Relaxed surfaces of GeCo5 (Cmme)

Miller indices refer to the conventional cell with roughly a = 8.4 Å, b = 4.0 Å, c = 8.1 Å. A slab's termination, or an adsorbate's site, needn't be the most stable one. Unless it was free, the lattice is the bulk crystal's, which may come from another functional.

A (001) slab (20 Co and 4 Ge atoms, net moment 31.4 μB), relaxed in RPBE:
24
Lattice="4.011 0 0 2.0055 4.3246 0 0 0 28.3683" pbc="T T F"
Ge 1.003 0 6.857
Co 3.008 1.365 7.254
Co 5.014 2.96 7.254
Co 1.003 1.393 9.037
Co 3.008 2.931 9.037
Co 3.008 0 9.304
Co 1.003 0 11.071
Co 3.008 1.551 11.127
Co 5.014 2.773 11.127
Ge 3.008 0 13.013
Co 1.003 1.372 13.234
Co 3.008 2.953 13.234
Co 3.008 1.372 15.134
Co 5.014 2.953 15.134
Ge 1.003 0 15.355
Co 1.003 1.551 17.241
Co 3.008 2.773 17.241
Co 3.008 0 17.298
Co 1.003 0 19.064
Co 3.008 1.393 19.331
Co 5.014 2.931 19.331
Co 1.003 1.365 21.114
Co 3.008 2.96 21.114
Ge 3.008 0 21.511
